Relaxed structures from a DFT study of Tl on Si's site at the antiphase boundary on (110) in SiC (F-43m)

They can include metastable forms and reference structures, such as a clean host or a free molecule. Learned potentials proposed many of the starting structures, and made any amorphous part.

A guest at one site (C176Si175Tl, charge -1), relaxed in r2SCAN:
352
Lattice="6.1609 -8.7129 0 6.1609 8.7129 0 0 0 34.0665" pbc="T T T"
Si 4.586 -6.304 0.672
Tl 7.701 -6.331 0.669
C 5.939 -5.075 0.679
Si 1.54 -1.959 0.671
Si 4.61 -1.96 0.671
Si 7.701 -1.973 0.671
Si 10.792 -1.96 0.671
C 3.077 -0.871 0.678
C 6.16 -0.881 0.678
C 9.242 -0.881 0.678
Si 4.656 2.409 0.672
Si 7.701 2.391 0.671
C 6.194 3.482 0.678
C 9.208 3.482 0.678
C 3.302 3.638 0.679
C 6.165 7.842 0.678
Si 3.076 -4.135 2.224
Si 6.127 -4.116 2.229
Si 9.276 -4.116 2.229
C 7.701 -3.058 2.209
C 4.598 -3.022 2.233
Si 6.157 0.21 2.224
Si 9.245 0.21 2.224
C 4.619 1.298 2.209
C 7.701 1.296 2.209
C 10.783 1.298 2.209
Si 6.166 4.578 2.224
C 4.643 5.691 2.233
C 7.701 5.667 2.215
Si 6.156 -8.531 2.263
Si 3.086 0.182 2.263
C 1.54 1.139 2.44
Si 4.624 -6.326 3.739
Si 7.701 -1.973 3.74
Si 4.617 2.386 3.739
Si 7.701 2.388 3.737
Si 7.701 -6.349 3.79
C 6.162 -5.241 3.782
Si 1.54 -1.969 3.757
Si 4.618 -1.97 3.766
Si 10.784 -1.97 3.766
C 3.095 -0.904 3.823
C 6.162 -0.884 3.786
C 9.24 -0.884 3.786
C 3.079 3.472 3.782
C 6.161 3.474 3.779
C 9.242 3.474 3.779
C 6.146 7.809 3.823
Si 6.163 -8.5 5.348
Si 6.164 -4.153 5.333
Si 9.238 -4.153 5.333
Si 3.083 -4.148 5.332
C 4.628 -3.074 5.274
C 7.701 -3.065 5.262
Si 3.078 0.212 5.348
Si 6.161 0.214 5.329
Si 9.242 0.214 5.329
C 1.54 1.297 5.324
C 4.62 1.296 5.263
C 7.701 1.297 5.259
C 10.782 1.296 5.263
Si 6.159 4.564 5.332
C 4.614 5.639 5.274
C 7.701 5.643 5.269
Si 4.623 -6.339 6.783
Si 7.701 -6.337 6.819
Si 1.54 -1.983 6.786
Si 4.623 -1.985 6.787
Si 7.701 -1.983 6.78
Si 10.779 -1.985 6.787
Si 4.619 2.374 6.783
Si 7.701 2.374 6.781
C 6.162 -5.247 6.927
C 3.083 -0.893 6.928
C 6.162 -0.889 6.916
C 9.241 -0.889 6.916
C 3.079 3.466 6.927
C 6.16 3.464 6.919
C 9.242 3.464 6.919
C 6.158 7.82 6.928
C 6.161 -4.557 8.41
C 3.081 -0.204 8.412
C 6.161 -0.202 8.404
C 9.241 -0.202 8.404
C 3.08 4.156 8.41
C 6.16 4.154 8.404
C 9.242 4.154 8.404
C 6.161 8.509 8.412
Si 4.622 -3.464 8.532
Si 7.701 -3.462 8.53
Si 1.54 0.892 8.547
Si 4.62 0.892 8.53
Si 7.701 0.892 8.527
Si 10.783 0.892 8.53
Si 4.62 5.249 8.532
Si 7.701 5.248 8.53
Si 6.161 -5.657 9.983
Si 3.08 -1.302 9.983
Si 6.16 -1.301 9.979
Si 9.242 -1.301 9.979
Si 3.08 3.056 9.983
Si 6.16 3.055 9.978
Si 9.242 3.055 9.978
Si 6.161 7.411 9.983
C 4.62 -2.383 10.061
C 7.701 -2.382 10.059
C 1.54 1.974 10.072
C 4.62 1.974 10.058
C 7.701 1.974 10.056
C 10.782 1.974 10.058
C 4.621 6.33 10.061
C 7.701 6.329 10.06
C 6.161 -4.561 11.537
C 3.08 -0.205 11.538
C 6.161 -0.204 11.534
C 9.241 -0.204 11.534
C 3.08 4.152 11.537
C 6.161 4.151 11.535
C 9.241 4.151 11.535
C 6.161 8.508 11.538
Si 4.621 -3.474 11.568
Si 7.701 -3.474 11.567
Si 1.54 0.882 11.574
Si 4.62 0.882 11.567
Si 7.701 0.882 11.565
Si 10.782 0.882 11.567
Si 4.62 5.238 11.568
Si 7.701 5.238 11.567
Si 6.161 -5.654 13.084
C 4.621 -2.385 13.103
C 7.701 -2.385 13.102
Si 3.08 -1.298 13.084
Si 6.161 -1.297 13.082
Si 9.241 -1.297 13.082
C 1.54 1.971 13.107
C 4.62 1.971 13.102
C 7.701 1.971 13.101
C 10.782 1.971 13.102
Si 3.08 3.059 13.084
Si 6.161 3.059 13.082
Si 9.241 3.059 13.082
C 4.62 6.328 13.103
C 7.701 6.327 13.103
Si 6.161 7.415 13.084
C 6.161 -4.562 14.628
Si 4.621 -3.473 14.633
Si 7.701 -3.473 14.633
C 3.08 -0.206 14.629
C 6.161 -0.206 14.627
C 9.241 -0.206 14.627
Si 1.54 0.883 14.635
Si 4.62 0.883 14.633
Si 7.701 0.883 14.632
Si 10.782 0.883 14.633
C 6.161 4.15 14.627
C 3.08 4.151 14.628
C 9.241 4.15 14.627
Si 4.62 5.24 14.633
Si 7.701 5.239 14.633
C 6.161 8.506 14.629
Si 6.161 -5.653 16.169
C 4.62 -2.385 16.17
C 7.701 -2.385 16.17
Si 3.08 -1.297 16.169
Si 6.161 -1.296 16.169
Si 9.241 -1.296 16.169
C 1.54 1.972 16.171
C 4.62 1.971 16.17
C 7.701 1.971 16.169
C 10.782 1.971 16.17
Si 3.08 3.06 16.169
Si 6.161 3.06 16.169
Si 9.241 3.06 16.169
C 4.62 6.328 16.17
C 7.701 6.328 16.17
Si 6.161 7.416 16.169
C 6.161 -4.562 17.712
Si 4.621 -3.473 17.705
Si 7.701 -3.473 17.705
C 3.08 -0.206 17.712
C 6.161 -0.206 17.712
C 9.241 -0.206 17.712
Si 1.54 0.883 17.705
Si 4.62 0.883 17.705
Si 7.701 0.883 17.705
Si 10.782 0.883 17.705
C 3.08 4.15 17.712
C 6.161 4.15 17.712
C 9.241 4.15 17.712
Si 4.62 5.24 17.705
Si 7.701 5.239 17.705
C 6.161 8.506 17.712
C 4.621 -2.385 19.237
C 7.701 -2.385 19.237
C 1.54 1.971 19.236
C 4.62 1.971 19.237
C 7.701 1.971 19.237
C 10.782 1.971 19.237
C 4.621 6.328 19.237
C 7.701 6.327 19.237
Si 6.161 -5.654 19.254
Si 3.08 -1.298 19.254
Si 6.161 -1.297 19.255
Si 9.241 -1.297 19.255
Si 3.08 3.059 19.254
Si 6.161 3.059 19.255
Si 9.241 3.059 19.255
Si 6.161 7.415 19.254
C 6.161 -4.561 20.803
Si 4.621 -3.474 20.77
Si 7.701 -3.474 20.77
C 3.08 -0.205 20.803
C 6.161 -0.205 20.804
C 9.241 -0.205 20.804
Si 1.54 0.882 20.768
Si 4.62 0.882 20.77
Si 7.701 0.882 20.771
Si 10.782 0.882 20.77
C 3.08 4.152 20.803
C 6.161 4.151 20.804
C 9.241 4.151 20.804
Si 4.621 5.238 20.77
Si 7.701 5.238 20.77
C 6.161 8.508 20.803
C 4.62 -2.383 22.279
C 7.701 -2.382 22.28
C 1.54 1.974 22.275
C 4.621 1.974 22.28
C 7.701 1.973 22.281
C 10.782 1.974 22.28
C 4.621 6.33 22.279
C 7.701 6.329 22.279
Si 6.161 -5.658 22.355
Si 3.08 -1.302 22.356
Si 6.161 -1.301 22.357
Si 9.241 -1.301 22.357
Si 3.08 3.055 22.355
Si 6.161 3.055 22.357
Si 9.241 3.055 22.357
Si 6.161 7.411 22.355
Si 4.621 -3.465 23.805
Si 7.701 -3.464 23.806
Si 1.54 0.892 23.8
Si 4.62 0.892 23.806
Si 7.701 0.892 23.808
Si 10.782 0.892 23.806
Si 4.62 5.248 23.805
Si 7.701 5.248 23.806
C 6.161 -4.558 23.93
C 3.08 -0.203 23.929
C 6.161 -0.202 23.933
C 9.242 -0.202 23.933
C 3.08 4.154 23.93
C 6.161 4.153 23.933
C 9.242 4.153 23.933
C 6.161 8.51 23.929
C 6.161 -5.246 25.415
C 3.081 -0.892 25.413
C 6.161 -0.89 25.419
C 9.241 -0.89 25.419
C 3.08 3.467 25.415
C 6.161 3.465 25.418
C 9.242 3.465 25.418
C 6.16 7.82 25.413
Si 7.701 -6.339 25.539
Si 4.621 -6.34 25.552
Si 1.54 -1.985 25.55
Si 4.621 -1.984 25.55
Si 7.701 -1.983 25.553
Si 10.781 -1.984 25.55
Si 4.62 2.373 25.552
Si 7.701 2.372 25.554
Si 6.161 -8.506 26.995
Si 3.081 -4.148 27.002
Si 6.161 -4.147 27
Si 9.242 -4.147 27
Si 3.08 0.207 26.995
Si 6.161 0.209 27.004
Si 9.242 0.209 27.004
C 1.54 1.288 27.048
Si 6.16 4.565 27.003
C 4.621 -3.066 27.067
C 7.701 -3.064 27.072
C 4.62 1.29 27.071
C 7.701 1.291 27.074
C 10.782 1.29 27.071
C 4.62 5.647 27.067
C 7.701 5.645 27.069
C 6.163 -5.244 28.541
C 3.082 -0.89 28.538
C 3.079 3.469 28.541
C 6.16 3.468 28.548
C 9.242 3.468 28.548
C 6.16 7.823 28.538
Si 4.623 -6.33 28.59
Si 7.701 -6.332 28.56
Si 1.54 -1.976 28.586
Si 4.622 -1.977 28.586
Si 7.701 -1.974 28.593
Si 10.781 -1.977 28.586
C 6.161 -0.886 28.551
C 9.241 -0.886 28.551
Si 4.619 2.383 28.59
Si 7.701 2.383 28.592
Si 6.164 -8.505 30.092
Si 3.083 -4.151 30.107
Si 6.164 -4.157 30.106
Si 9.238 -4.157 30.106
C 4.628 -3.071 30.108
C 7.701 -3.063 30.12
Si 3.078 0.208 30.092
Si 6.161 0.21 30.11
Si 9.242 0.21 30.11
C 1.54 1.298 30.062
C 4.62 1.297 30.118
C 7.701 1.298 30.121
C 10.782 1.297 30.118
Si 6.159 4.561 30.107
C 4.614 5.642 30.108
C 7.701 5.645 30.112
Si 7.701 -6.349 31.614
C 6.162 -5.239 31.65
Si 1.54 -1.971 31.646
Si 4.619 -1.971 31.637
Si 10.784 -1.971 31.637
C 3.096 -0.903 31.609
C 6.162 -0.882 31.646
C 9.24 -0.882 31.646
C 3.079 3.474 31.65
C 6.145 7.809 31.609
Si 4.624 -6.328 31.663
Si 7.701 -1.974 31.663
Si 4.618 2.385 31.663
Si 7.701 2.386 31.664
C 6.161 3.476 31.651
C 9.242 3.476 31.651
C 1.54 1.137 32.965
Si 6.156 -8.532 33.159
Si 3.076 -4.137 33.199
Si 6.127 -4.118 33.194
Si 9.276 -4.118 33.194
C 7.701 -3.059 33.197
C 4.599 -3.024 33.173
Si 3.086 0.181 33.159
Si 6.157 0.209 33.199
Si 9.245 0.209 33.199
C 4.619 1.298 33.197
C 7.701 1.296 33.198
C 10.783 1.298 33.197
Si 6.166 4.576 33.199
C 4.643 5.689 33.173
C 7.701 5.666 33.192

A guest at one site (C176Si175Tl, charge -1), relaxed in r2SCAN:
352
Lattice="6.1609 -8.7129 0 6.1609 8.7129 0 0 0 34.0665" pbc="T T T"
Si 4.621 -6.328 0.67
Si 7.701 -6.328 0.67
C 6.161 -5.239 0.676
Si 1.54 -1.972 0.671
Si 4.621 -1.972 0.67
Si 7.701 -1.972 0.67
Si 10.782 -1.972 0.671
C 3.081 -0.882 0.677
C 6.161 -0.882 0.677
C 9.241 -0.882 0.677
Si 4.621 2.385 0.671
Si 7.701 2.385 0.671
C 3.08 3.474 0.677
C 6.161 3.474 0.677
C 9.242 3.474 0.677
C 6.161 7.83 0.677
Si 6.161 -8.504 2.221
Si 3.081 -4.148 2.221
Si 6.161 -4.148 2.219
Si 9.241 -4.148 2.221
C 4.621 -3.06 2.201
C 7.701 -3.06 2.201
Si 3.08 0.209 2.22
Si 6.161 0.209 2.221
Si 9.242 0.209 2.22
C 1.54 1.296 2.201
C 4.621 1.297 2.202
C 7.701 1.297 2.202
C 10.782 1.296 2.201
Si 6.161 4.565 2.221
C 4.621 5.653 2.202
C 7.701 5.653 2.202
Si 4.621 -6.327 3.735
Si 7.701 -6.327 3.735
Si 1.54 -1.971 3.737
Si 4.621 -1.97 3.735
Si 7.701 -1.97 3.735
Si 10.782 -1.971 3.737
Si 4.621 2.386 3.737
Si 7.701 2.386 3.737
C 6.161 -5.241 3.765
C 3.081 -0.884 3.768
C 6.161 -0.883 3.769
C 9.241 -0.884 3.768
C 3.08 3.473 3.769
C 6.161 3.473 3.77
C 9.242 3.473 3.769
C 6.161 7.828 3.769
C 4.621 -3.062 5.242
C 7.701 -3.062 5.242
C 1.541 1.293 5.243
C 4.621 1.294 5.246
C 7.701 1.294 5.246
C 10.781 1.293 5.243
C 4.621 5.65 5.246
C 7.701 5.65 5.246
Si 6.161 -8.501 5.323
Si 3.081 -4.144 5.323
Si 6.161 -4.144 5.316
Si 9.241 -4.144 5.323
Si 3.081 0.213 5.322
Si 6.161 0.213 5.323
Si 9.242 0.213 5.322
Si 6.161 4.569 5.325
Si 4.622 -6.338 6.77
Si 7.7 -6.338 6.77
Si 1.541 -1.981 6.774
Si 4.62 -1.98 6.77
Si 7.702 -1.98 6.77
Si 10.782 -1.981 6.774
Si 4.62 2.376 6.774
Si 7.702 2.376 6.774
C 6.161 -5.242 6.884
C 3.08 -0.886 6.896
C 6.161 -0.886 6.898
C 9.242 -0.886 6.896
C 3.08 3.47 6.898
C 6.161 3.47 6.9
C 9.242 3.47 6.898
C 6.161 7.826 6.899
C 6.161 -4.556 8.363
C 3.079 -0.198 8.38
C 6.161 -0.196 8.382
C 9.243 -0.198 8.38
C 3.081 4.158 8.384
C 6.161 4.159 8.386
C 9.241 4.158 8.384
C 6.161 8.513 8.385
Si 4.621 -3.462 8.512
Si 7.701 -3.462 8.512
Si 1.54 0.894 8.517
Si 4.62 0.895 8.52
Si 7.702 0.895 8.52
Si 10.782 0.894 8.517
Si 4.621 5.251 8.521
Si 7.702 5.251 8.521
Si 6.161 -5.653 9.94
C 4.619 -2.377 10.027
C 7.703 -2.377 10.027
Si 3.079 -1.296 9.966
Si 6.161 -1.297 9.966
Si 9.243 -1.296 9.966
C 1.539 1.977 10.031
C 4.62 1.977 10.038
C 7.702 1.977 10.038
C 10.784 1.977 10.031
Si 3.079 3.057 9.97
Si 6.161 3.057 9.972
Si 9.243 3.057 9.97
C 4.621 6.331 10.041
C 7.701 6.331 10.041
Si 6.161 7.414 9.973
C 6.161 -4.562 11.459
Si 4.624 -3.473 11.542
Si 7.699 -3.473 11.542
C 3.074 -0.194 11.505
C 6.161 -0.198 11.511
C 9.248 -0.194 11.505
C 3.08 4.151 11.516
C 6.161 4.15 11.52
C 9.242 4.151 11.516
C 6.161 8.511 11.518
Si 1.537 0.89 11.556
Si 4.619 0.885 11.557
Si 7.703 0.885 11.557
Si 10.785 0.89 11.556
Si 4.62 5.238 11.56
Si 7.702 5.238 11.56
Si 6.161 -5.636 13.028
C 4.605 -2.364 13.05
C 7.717 -2.364 13.05
Si 3.083 -1.298 13.053
Si 6.161 -1.299 13.063
Si 9.24 -1.298 13.053
C 1.539 1.97 13.089
C 4.621 1.968 13.091
C 7.701 1.968 13.091
C 10.783 1.97 13.089
Si 3.077 3.057 13.08
Si 6.161 3.057 13.081
Si 9.245 3.057 13.08
C 4.622 6.327 13.086
C 7.7 6.327 13.086
Si 6.161 7.416 13.079
C 6.161 -4.407 14.383
Si 4.617 -3.448 14.588
Si 7.706 -3.448 14.588
C 3.103 -0.242 14.596
C 6.161 -0.22 14.615
C 9.22 -0.243 14.596
Si 1.574 0.852 14.623
Si 4.626 0.871 14.629
Si 7.697 0.871 14.629
Si 10.748 0.851 14.623
C 3.079 4.148 14.62
C 9.243 4.148 14.62
C 6.161 4.151 14.621
Si 4.617 5.238 14.629
Si 7.705 5.238 14.629
C 6.161 8.505 14.62
Tl 6.161 -5.645 16.168
C 4.626 -2.399 16.168
C 7.696 -2.399 16.168
Si 3.091 -1.309 16.168
Si 6.161 -1.31 16.168
Si 9.231 -1.309 16.168
C 1.761 1.809 16.168
C 10.561 1.809 16.168
C 4.654 1.963 16.168
C 7.669 1.963 16.168
Si 3.115 3.035 16.168
Si 9.207 3.035 16.168
Si 6.161 3.053 16.168
C 4.62 6.326 16.168
C 7.702 6.326 16.168
Si 6.161 7.418 16.168
Si 4.617 -3.448 17.748
Si 7.706 -3.448 17.748
C 3.103 -0.242 17.74
C 6.161 -0.22 17.721
C 9.22 -0.242 17.74
Si 1.574 0.852 17.713
Si 4.626 0.871 17.707
Si 7.697 0.871 17.707
Si 10.748 0.852 17.713
C 3.079 4.148 17.716
C 9.243 4.148 17.716
C 6.161 4.151 17.715
Si 4.617 5.238 17.707
Si 7.705 5.238 17.707
C 6.161 8.505 17.716
C 6.161 -4.407 17.953
C 1.54 1.97 19.247
C 4.621 1.968 19.245
C 7.702 1.969 19.245
C 10.783 1.97 19.247
C 4.622 6.327 19.25
C 7.7 6.327 19.25
Si 6.161 -5.636 19.308
C 4.605 -2.364 19.286
C 7.717 -2.364 19.286
Si 3.083 -1.298 19.283
Si 6.161 -1.299 19.273
Si 9.24 -1.298 19.283
Si 3.077 3.057 19.256
Si 6.161 3.057 19.255
Si 9.245 3.057 19.256
Si 6.161 7.416 19.257
Si 4.624 -3.473 20.794
Si 7.699 -3.473 20.794
C 3.074 -0.194 20.831
C 6.161 -0.198 20.825
C 9.249 -0.194 20.831
Si 1.537 0.89 20.78
Si 4.619 0.885 20.779
Si 7.704 0.886 20.779
Si 10.785 0.89 20.78
C 3.08 4.151 20.82
C 6.161 4.15 20.816
C 9.242 4.151 20.82
Si 4.621 5.238 20.776
Si 7.702 5.238 20.776
C 6.161 8.511 20.818
C 6.161 -4.562 20.877
C 4.62 -2.377 22.309
C 7.703 -2.377 22.309
C 1.539 1.977 22.305
C 4.621 1.977 22.298
C 7.702 1.977 22.298
C 10.784 1.977 22.305
C 4.621 6.331 22.295
C 7.702 6.331 22.295
Si 6.161 -5.653 22.396
Si 3.079 -1.296 22.37
Si 6.161 -1.297 22.37
Si 9.243 -1.296 22.37
Si 3.079 3.057 22.366
Si 6.161 3.058 22.364
Si 9.244 3.057 22.366
Si 6.161 7.414 22.363
Si 4.621 -3.462 23.824
Si 7.702 -3.462 23.824
Si 1.54 0.894 23.819
Si 4.62 0.895 23.816
Si 7.702 0.895 23.816
Si 10.783 0.894 23.819
Si 4.621 5.251 23.815
Si 7.702 5.251 23.815
C 6.161 4.159 23.95
C 6.161 -4.556 23.973
C 3.08 -0.198 23.956
C 6.161 -0.196 23.954
C 9.243 -0.198 23.956
C 3.081 4.158 23.952
C 9.242 4.158 23.952
C 6.161 8.513 23.951
C 3.081 -0.886 25.44
C 6.161 -0.886 25.438
C 9.242 -0.886 25.44
C 3.08 3.47 25.438
C 6.161 3.47 25.436
C 9.242 3.47 25.438
C 6.161 7.826 25.437
C 6.161 -5.242 25.452
Si 4.622 -6.338 25.566
Si 7.7 -6.338 25.566
Si 1.541 -1.981 25.562
Si 4.621 -1.98 25.566
Si 7.702 -1.98 25.566
Si 10.782 -1.981 25.562
Si 4.621 2.376 25.562
Si 7.702 2.376 25.562
Si 6.161 -8.501 27.013
Si 3.081 -4.144 27.013
Si 6.161 -4.143 27.019
Si 9.241 -4.144 27.013
Si 3.081 0.213 27.014
Si 6.161 0.213 27.013
Si 9.242 0.213 27.014
Si 6.161 4.569 27.011
C 4.621 -3.062 27.094
C 7.701 -3.062 27.094
C 1.541 1.293 27.093
C 4.621 1.295 27.09
C 7.701 1.295 27.09
C 10.782 1.293 27.093
C 4.621 5.65 27.09
C 7.702 5.65 27.09
Si 4.621 -6.327 28.601
Si 7.701 -6.327 28.601
C 6.161 -5.24 28.571
Si 1.541 -1.971 28.599
Si 4.621 -1.97 28.601
Si 7.701 -1.97 28.601
Si 10.782 -1.971 28.599
C 3.081 -0.884 28.568
C 6.161 -0.883 28.567
C 9.242 -0.884 28.568
Si 4.621 2.386 28.599
Si 7.701 2.386 28.599
C 3.081 3.473 28.567
C 6.161 3.473 28.566
C 9.242 3.473 28.567
C 6.161 7.829 28.567
Si 6.161 -8.504 30.115
Si 3.081 -4.147 30.115
Si 6.161 -4.148 30.117
Si 9.241 -4.147 30.115
C 4.621 -3.06 30.135
C 7.701 -3.06 30.135
Si 3.081 0.209 30.115
Si 6.161 0.209 30.115
Si 9.242 0.209 30.116
C 1.54 1.296 30.135
C 4.621 1.297 30.133
C 7.701 1.297 30.133
C 10.782 1.296 30.135
Si 6.161 4.565 30.115
C 4.621 5.653 30.133
C 7.701 5.653 30.133
Si 4.621 -6.328 31.665
Si 7.701 -6.328 31.665
C 6.161 -5.239 31.66
Si 1.541 -1.972 31.665
Si 4.621 -1.972 31.665
Si 7.701 -1.972 31.665
Si 10.782 -1.972 31.665
C 3.081 -0.882 31.659
C 6.161 -0.882 31.659
C 9.242 -0.882 31.659
Si 4.621 2.385 31.665
Si 7.701 2.385 31.665
C 3.081 3.474 31.659
C 6.161 3.474 31.659
C 9.242 3.474 31.659
C 6.161 7.83 31.659
Si 6.161 -8.505 33.201
Si 3.081 -4.149 33.201
Si 6.161 -4.149 33.201
Si 9.241 -4.149 33.201
C 4.621 -3.06 33.201
C 7.701 -3.06 33.201
Si 3.081 0.208 33.201
Si 6.161 0.208 33.201
Si 9.242 0.208 33.201
C 1.54 1.296 33.201
C 4.621 1.297 33.201
C 7.701 1.297 33.201
C 10.782 1.296 33.201
Si 6.161 4.564 33.201
C 4.621 5.653 33.201
C 7.701 5.653 33.201
